Relaxed crystal structures

Y10Pt5Sb (P4/nbm), relaxed in r2SCAN:
{"group": "P4/nbm", "origin": 1, "cell": {"a": 7.813, "c": 13.074}, "sites": [["Sb", "2a", 0, 0, 0], ["Pt", "2b", 0, 0, 0.5], ["Y", "4g", 0, 0, 0.2674], ["Y", "8m", 0.1578, 0.6578, 0.1165], ["Y", "8m", 0.16, 0.66, 0.398], ["Pt", "8m", 0.363, 0.863, 0.257]]}

Y4ScPt3 (I4/mcm), relaxed in r2SCAN:
{"group": "I4/mcm", "cell": {"a": 7.167, "c": 14.642}, "sites": [["Sc", "4c", 0, 0, 0], ["Y", "16l", 0.1717, 0.6717, 0.145], ["Pt", "4a", 0, 0, 0.25], ["Pt", "8h", 0.3626, 0.8626, 0]]}

Y5Pt3 (I4/mcm), relaxed in r2SCAN:
{"group": "I4/mcm", "cell": {"a": 7.403, "c": 14.176}, "sites": [["Y", "4c", 0, 0, 0], ["Y", "16l", 0.168, 0.668, 0.1462], ["Pt", "4a", 0, 0, 0.25], ["Pt", "8h", 0.3655, 0.8655, 0]]}

CaY4Pt3 (I4/mcm), relaxed in r2SCAN:
{"group": "I4/mcm", "cell": {"a": 7.547, "c": 13.651}, "sites": [["Ca", "4c", 0, 0, 0], ["Y", "16l", 0.1687, 0.6687, 0.143], ["Pt", "4a", 0, 0, 0.25], ["Pt", "8h", 0.3693, 0.8693, 0]]}

Y10Pt5Bi (P4/nbm), relaxed in r2SCAN:
{"group": "P4/nbm", "origin": 1, "cell": {"a": 7.84, "c": 13.14}, "sites": [["Bi", "2a", 0, 0, 0], ["Pt", "2b", 0, 0, 0.5], ["Y", "4g", 0, 0, 0.2718], ["Y", "8m", 0.157, 0.657, 0.1202], ["Y", "8m", 0.1594, 0.6594, 0.399], ["Pt", "8m", 0.3626, 0.8626, 0.2591]]}

Y10Pt5Sn (P4/nbm), relaxed in r2SCAN:
{"group": "P4/nbm", "origin": 1, "cell": {"a": 7.805, "c": 13.134}, "sites": [["Sn", "2a", 0, 0, 0], ["Pt", "2b", 0, 0, 0.5], ["Y", "4g", 0, 0, 0.265], ["Y", "8m", 0.1597, 0.6597, 0.1171], ["Y", "8m", 0.1604, 0.6604, 0.3981], ["Pt", "8m", 0.3636, 0.8636, 0.258]]}

Y10Pt5Bi (P4/nbm), relaxed in BEEF-vdW:
{"group": "P4/nbm", "origin": 1, "cell": {"a": 7.878, "c": 13.245}, "sites": [["Bi", "2a", 0, 0, 0], ["Pt", "2b", 0, 0, 0.5], ["Y", "4g", 0, 0, 0.2703], ["Y", "8m", 0.1572, 0.6572, 0.1182], ["Y", "8m", 0.1584, 0.6584, 0.3999], ["Pt", "8m", 0.3619, 0.8619, 0.2587]]}

Y10Pt5Bi (Aea2), relaxed in r2SCAN:
{"group": "Aea2", "cell": {"a": 6.541, "b": 15.685, "c": 16.026}, "sites": [["Y", "8b", 0.1054, 0.1069, 0], ["Y", "8b", 0.1235, 0.3902, 0.1207], ["Y", "8b", 0.1281, 0.1906, 0.2032], ["Y", "8b", 0.1335, 0.3027, 0.9023], ["Y", "8b", 0.2448, 0.0017, 0.7958], ["Pt", "4a", 0, 0, 0.1503], ["Pt", "8b", 0.0027, 0.3464, 0.3019], ["Pt", "8b", 0.1412, 0.2486, 0.5533], ["Bi", "4a", 0, 0, 0.4615]]}

Y10Pt5Bi (I422), relaxed in r2SCAN:
{"group": "I422", "cell": {"a": 7.633, "c": 13.926}, "sites": [["Bi", "2a", 0, 0, 0], ["Pt", "2b", 0, 0, 0.5], ["Y", "4e", 0, 0, 0.2326], ["Y", "16k", 0.1779, 0.6453, 0.11], ["Pt", "8j", 0.3625, 0.8625, 0.25]]}
